Relaxed structures from a DFT study of an extra H atom in amorphous Ti60Ni40

They can include metastable forms, forms that only their symmetry keeps from distorting, and reference structures, such as a clean host or a free molecule. Many lattices were held, and may come from another functional. Learned potentials proposed many of the starting structures, and made any amorphous part.

A cell of the glass with one added H atom (1 H, 40 Ni and 60 Ti atoms), relaxed in r2SCAN:
101
Lattice="11.1372 -0.1188 0.293 -0.1217 11.3983 0.036 0.2912 0.0345 11.2506" pbc="T T T"
Ti 7.012 0.447 0.305
Ti 0.277 6.491 0.312
Ni 4.685 6.027 0.495
Ti 6.246 7.964 0.644
Ti 0.931 2.654 0.735
Ti 4.462 10.366 0.749
Ti 2.8 4.645 0.8
Ti 0.54 9.211 1.236
Ti 2.906 7.643 1.276
Ni 8.799 5.733 1.355
H 1.784 6.111 1.411
Ti 9.013 8.063 1.481
Ni 0.631 0.393 1.758
Ti 3.394 1.633 1.815
Ni 5.06 3.718 1.75
Ti 7.909 2.95 1.88
Ni 2.516 10.321 2.044
Ti 9.232 10.826 2.072
Ni 5.755 1.291 2.204
Ni 6.764 9.985 2.232
Ti 10.482 4.457 2.418
Ni 6.516 5.537 2.351
Ni 9.935 1.798 2.489
Ni 4.526 8.759 2.757
Ti 4.344 5.882 3.1
Ni 2.917 3.572 3.217
Ti 1.668 5.768 3.313
Ti 10.489 7.131 3.321
Ti 6.684 7.706 3.499
Ti 7.556 0.638 3.738
Ti 0.586 2.757 3.71
Ni 10.994 9.675 3.726
Ti 4.357 10.992 3.7
Ti 8.302 5.246 3.795
Ti 1.795 0.318 3.887
Ti 6.003 3.294 3.963
Ti 1.989 8.678 4.083
Ni 8.995 3 4.269
Ti 8.747 9.331 4.475
Ni 6.259 9.895 4.653
Ti 10.083 0.449 4.861
Ti 4.31 7.906 5.066
Ti 3.537 2.118 5.188
Ni 3.818 4.747 5.206
Ti 10.742 5.094 5.218
Ni 5.694 0.911 5.321
Ni 8.701 6.952 5.448
Ti 6.048 5.789 5.499
Ni 1.635 3.883 5.607
Ni 11.161 7.722 5.59
Ni 0.532 10.293 5.718
Ti 7.746 2.094 6.227
Ni 10.378 2.748 6.28
Ti 2.167 6.201 6.302
Ti 2.917 10.677 6.268
Ti 1.206 1.537 6.444
Ni 5.411 3.292 6.355
Ti 8.448 4.461 6.512
Ti 6.932 8.328 6.516
Ti 7.549 10.993 6.674
Ni 5.138 10.085 6.754
Ti 9.71 9.301 7.118
Ni 10.133 0.468 7.312
Ti 1.506 8.379 7.449
Ni 4.603 5.521 7.467
Ti 9.992 6.665 7.536
Ti 4.361 7.942 7.636
Ti 5.15 1.096 7.711
Ti 0.224 4.406 7.71
Ni 7.391 6.316 7.661
Ti 3.184 3.533 7.91
Ni 2.777 0.978 8.364
Ti 6.439 3.83 8.423
Ti 0.673 10.719 8.363
Ti 9.207 2.38 8.569
Ni 8.03 8.609 8.82
Ni 8.654 4.746 9.041
Ni 0.505 6.484 9.049
Ti 3.322 10.007 8.999
Ni 7.031 1.116 9.071
Ti 0.662 2.067 9.16
Ti 6.146 9.972 9.267
Ti 8.931 10.966 9.327
Ti 2.897 6.531 9.486
Ti 5.959 6.681 9.472
Ni 4.492 4.566 9.804
Ni 1.712 4.411 9.886
Ti 10.577 8.575 9.978
Ni 4.689 0.516 10.124
Ti 8.792 6.783 10.193
Ni 3.082 2.483 10.336
Ni 1.774 8.683 10.311
Ni 4.461 8.293 10.414
Ni 7.943 2.771 10.59
Ti 10.294 4.09 10.723
Ti 2.235 0.185 10.896
Ti 5.449 2.618 10.916
Ni 8.239 9.632 11.198
Ni 10.919 10.637 11.155
Ti 10.007 1.397 11.328
Ti 7.182 4.933 11.283

A cell of the glass with one added H atom (1 H, 40 Ni and 60 Ti atoms), relaxed in r2SCAN:
101
Lattice="11.0849 0.1076 0.2985 0.1079 11.3966 0.0946 0.3033 0.095 11.3485" pbc="T T T"
Ti 4.681 6.048 0.212
Ti 8.403 4.708 0.306
Ni 1.045 10.223 0.257
Ti 6.711 10.312 0.347
Ni 1.048 2.771 0.437
H 8.378 11.171 0.635
Ti 2.402 0.688 0.679
Ti 3.61 3.293 0.833
Ti 1.801 5.624 0.783
Ni 5.349 8.36 0.947
Ni 7.114 6.574 1.029
Ti 10.169 6.597 1.544
Ti 10.67 1.025 1.7
Ti 5.54 1.233 1.695
Ni 8.218 2.684 1.796
Ni 3.328 7.342 1.893
Ti 1.179 8.343 1.923
Ti 10.437 4.012 2.013
Ti 6.026 4.244 1.952
Ti 8.146 8.418 2.001
Ti 3.889 9.872 2.23
Ni 10.191 9.696 2.263
Ni 3.754 5.132 2.535
Ti 8.105 11.476 2.525
Ni 1.385 10.711 2.663
Ni 6.214 9.869 2.822
Ni 3.174 0.903 3.002
Ti 1.771 3.105 2.979
Ti 5.669 7.198 3.105
Ti 8.182 5.493 3.237
Ni 4.5 2.844 3.322
Ti 1.271 5.935 3.497
Ni 0.885 1.185 4.049
Ti 7.102 2.674 3.959
Ti 9.871 2.47 4.274
Ni 10.393 5.004 4.253
Ti 9.883 7.646 4.337
Ti 3.181 7.676 4.267
Ti 5.337 0.277 4.389
Ni 5.962 4.931 4.382
Ni 1.037 8.609 4.37
Ti 10.353 10.748 4.405
Ti 3.493 4.552 4.781
Ti 7.588 9.452 4.786
Ti 2.567 10.604 4.83
Ni 8.3 0.639 4.851
Ni 4.83 9.265 4.872
Ni 7.44 6.962 5.232
Ti 2.879 1.851 5.539
Ni 5.253 2.726 5.558
Ti 0.862 3.818 5.627
Ti 5.122 6.771 5.979
Ti 8.927 5.116 6.157
Ti 0.264 6.61 6.269
Ni 2.605 6.287 6.398
Ni 6.454 0.574 6.504
Ti 10.976 1.097 6.606
Ti 8.184 2.41 6.711
Ti 11.29 9.517 6.72
Ni 4.269 11.002 6.797
Ti 6.246 4.396 6.898
Ti 3.053 8.731 6.918
Ti 6.086 9.24 7.069
Ti 8.644 10.896 7.074
Ti 8.744 8.001 7.186
Ni 1.854 11.146 7.267
Ti 3.475 4.311 7.4
Ni 1.758 2.204 7.647
Ti 4.746 1.929 7.727
Ni 7.085 6.538 7.856
Ni 1.258 4.751 8.058
Ti 10.579 3.283 8.389
Ni 9.992 5.971 8.486
Ti 4.587 6.772 8.626
Ni 10.576 10.824 8.667
Ni 9.198 1.377 8.779
Ni 6.869 2.242 8.829
Ni 4.322 9.316 8.847
Ti 8.218 4.27 8.936
Ti 1.557 6.983 8.901
Ni 10.602 8.436 8.858
Ti 6.35 11.136 8.999
Ti 3.193 0.204 9.144
Ti 1.506 9.688 9.278
Ni 8.367 9.72 9.307
Ti 5.194 4.101 9.493
Ti 0.487 0.942 9.739
Ti 2.549 2.972 9.761
Ti 6.426 8.308 9.932
Ni 3.031 5.359 9.969
Ni 6.891 5.847 10.13
Ti 9.135 7.35 10.387
Ti 5.056 1.463 10.554
Ti 11.206 5.055 10.615
Ni 0.532 7.959 10.915
Ti 3.377 8.359 10.946
Ti 8.107 1.457 10.987
Ni 10.173 2.802 11.032
Ti 10.011 10.177 11.127
Ni 4.687 10.445 11.094
Ni 6.65 3.378 11.204

A cell of the glass after its guest was taken out (40 Ni and 60 Ti atoms), relaxed in r2SCAN:
100
Lattice="11.0849 0.1076 0.2985 0.1079 11.3966 0.0946 0.3033 0.095 11.3485" pbc="T T T"
Ti 4.683 6.058 0.22
Ti 8.404 4.715 0.304
Ni 1.041 10.226 0.254
Ni 1.032 2.765 0.428
Ti 6.744 10.315 0.36
Ti 2.393 0.689 0.683
Ti 3.613 3.29 0.834
Ti 1.803 5.623 0.779
Ni 5.35 8.365 0.949
Ni 7.113 6.58 1.026
Ti 10.166 6.601 1.538
Ti 10.635 1.024 1.673
Ti 5.562 1.219 1.687
Ni 8.219 2.678 1.785
Ti 6.032 4.238 1.944
Ni 3.323 7.349 1.894
Ti 1.167 8.348 1.932
Ti 10.44 4.02 2.002
Ti 8.154 8.421 2.001
Ni 10.173 9.733 2.233
Ti 3.891 9.878 2.234
Ni 3.752 5.132 2.529
Ti 8.123 11.472 2.506
Ni 1.376 10.714 2.658
Ni 6.219 9.871 2.827
Ni 3.172 0.904 3.003
Ti 1.765 3.096 2.969
Ti 5.674 7.202 3.107
Ti 8.184 5.493 3.236
Ni 4.505 2.844 3.319
Ti 1.268 5.934 3.492
Ti 7.099 2.672 3.953
Ni 0.888 1.183 4.058
Ti 9.872 2.466 4.26
Ni 10.392 5 4.251
Ti 3.183 7.677 4.268
Ti 9.885 7.651 4.332
Ti 5.328 0.279 4.391
Ni 5.966 4.927 4.38
Ni 1.038 8.606 4.374
Ti 10.348 10.755 4.4
Ti 3.495 4.545 4.776
Ti 7.583 9.452 4.792
Ti 2.564 10.601 4.829
Ni 8.292 0.638 4.852
Ni 4.83 9.267 4.875
Ni 7.439 6.96 5.235
Ti 2.88 1.844 5.545
Ni 5.252 2.734 5.561
Ti 0.863 3.813 5.623
Ti 5.121 6.767 5.975
Ti 8.927 5.117 6.157
Ti 0.261 6.608 6.265
Ni 2.605 6.283 6.392
Ni 6.447 0.576 6.507
Ti 10.973 1.1 6.61
Ti 8.178 2.41 6.708
Ti 11.289 9.521 6.716
Ni 4.267 10.998 6.804
Ti 6.243 4.403 6.911
Ti 3.054 8.733 6.915
Ti 6.084 9.226 7.077
Ti 8.633 10.9 7.081
Ti 8.752 8.009 7.182
Ni 1.851 11.147 7.269
Ti 3.474 4.316 7.407
Ti 4.745 1.935 7.731
Ni 1.761 2.209 7.651
Ni 7.107 6.538 7.863
Ni 1.255 4.754 8.056
Ti 10.578 3.289 8.384
Ni 9.977 5.968 8.481
Ti 4.602 6.765 8.628
Ni 10.569 10.82 8.664
Ni 9.197 1.382 8.778
Ni 6.867 2.228 8.836
Ti 8.218 4.256 8.939
Ti 1.576 6.984 8.887
Ni 10.601 8.431 8.858
Ni 4.318 9.306 8.854
Ti 6.339 11.137 8.995
Ti 3.19 0.2 9.152
Ti 1.497 9.686 9.276
Ni 8.366 9.753 9.344
Ti 5.198 4.097 9.512
Ti 0.48 0.949 9.724
Ti 2.549 2.976 9.772
Ti 6.431 8.313 9.943
Ni 3.035 5.36 9.972
Ni 6.888 5.839 10.131
Ti 9.131 7.352 10.386
Ti 5.061 1.46 10.56
Ti 11.204 5.073 10.608
Ni 0.539 7.96 10.908
Ti 8.128 1.387 11.021
Ni 10.159 2.806 11.018
Ti 3.365 8.369 10.954
Ti 10.016 10.192 11.134
Ni 4.705 10.446 11.096
Ni 6.678 3.345 11.204

A cell of the glass with one added H atom (1 H, 40 Ni and 60 Ti atoms), relaxed in r2SCAN:
101
Lattice="11.3532 0.3264 0.0299 0.3239 11.2988 -0.0585 0.0262 -0.0617 11.1392" pbc="T T T"
Ni 0.97 1.774 0.104
Ni 6.987 11.24 0.11
Ti 5.512 4.037 0.249
Ti 2.536 3.729 0.486
Ni 3.888 5.966 0.685
Ti 4.37 1.608 0.838
Ni 8.72 6.747 0.761
Ti 1.94 7.987 0.814
Ti 11.58 10.913 0.79
Ni 4.51 8.297 1.054
Ti 10.176 2.441 1.268
Ti 7.389 9.071 1.391
Ti 4.989 10.471 1.44
Ni 9.172 10.858 1.448
Ti 7.203 2.171 1.497
Ni 0.279 5.984 1.505
Ni 7.261 4.862 1.779
Ti 10.288 8.43 1.774
Ti 1.85 1.262 2.203
Ni 0.739 3.483 2.164
Ti 9.779 5.061 2.356
Ti 5.414 6.314 2.507
Ti 2.432 5.625 2.599
Ti 4.572 3.575 2.735
Ti 2.568 9.856 2.674
Ni 1.022 7.655 3.072
Ti 8.044 7.069 3.164
Ti 6.92 11.137 3.339
Ti 9.016 0.976 3.414
Ni 8.515 3.315 3.356
Ni 3.5 7.688 3.46
Ti 5.808 8.835 3.526
Ni 6.397 2.131 3.779
Ni 8.707 9.327 3.751
Ti 11.149 10.252 3.828
Ti 4.026 0.995 3.871
Ni 0.369 5.142 3.907
Ti 10.775 3.095 4.337
Ti 2.224 3.242 4.387
Ti 6.785 4.772 4.488
Ni 4.119 5.212 4.607
Ti 1.453 0.549 4.684
Ti 10.493 7.365 4.738
Ni 1.701 9.051 4.893
Ni 9.252 5.137 5.071
Ti 3.892 9.984 5.191
Ni 4.854 3.012 5.345
Ti 2.084 6.62 5.335
Ni 8.359 11.384 5.43
Ni 10.418 0.897 5.466
Ti 5.07 7.248 5.463
Ni 6.823 9.559 5.635
Ti 7.924 2.417 5.721
Ni 5.691 0.624 5.919
Ti 7.799 7.316 5.874
H 1.632 3.543 6.131
Ti 9.543 9.57 6.162
Ti 0.188 4.73 6.403
Ni 5.787 4.981 6.676
Ni 0.398 8.035 6.672
Ti 3.495 1.07 6.761
Ti 0.859 1.993 6.896
Ni 9.963 3.19 6.879
Ti 3.175 4.101 6.992
Ti 1.237 10.402 6.993
Ni 2.785 8.455 7.12
Ti 8.205 4.812 7.39
Ni 3.959 6.419 7.367
Ti 5.229 9.449 7.448
Ti 9.641 0.749 7.648
Ti 5.815 2.627 7.657
Ti 9.941 7.289 7.755
Ni 7.852 8.735 8.008
Ti 7.453 11.133 8.049
Ti 1.58 6.427 8.189
Ti 6.171 6.943 8.269
Ni 8.176 2.55 8.486
Ni 10.19 9.846 8.508
Ni 3.172 10.384 8.503
Ni 10.341 4.971 8.755
Ti 1.341 3.938 9.029
Ni 6.478 4.492 9.191
Ti 2.256 1.442 9.251
Ti 10.661 2.569 9.432
Ni 4.168 2.85 9.429
Ni 8.306 6.418 9.403
Ni 0.184 -0.045 9.463
Ti 4.833 0.371 9.485
Ti 3.98 5.226 9.484
Ti 0.866 8.786 9.518
Ti 3.722 7.988 9.623
Ni 6.559 2.079 10.142
Ti 6.081 9.242 10.061
Ti 8.86 8.918 10.288
Ti 10.733 6.682 10.418
Ti 8.81 0.75 10.469
Ni 1.79 5.925 10.613
Ti 8.507 4.18 10.661
Ti 2.836 10.503 10.931
Ni 11.216 4.38 11.139
Ti 6.443 6.684 11.071
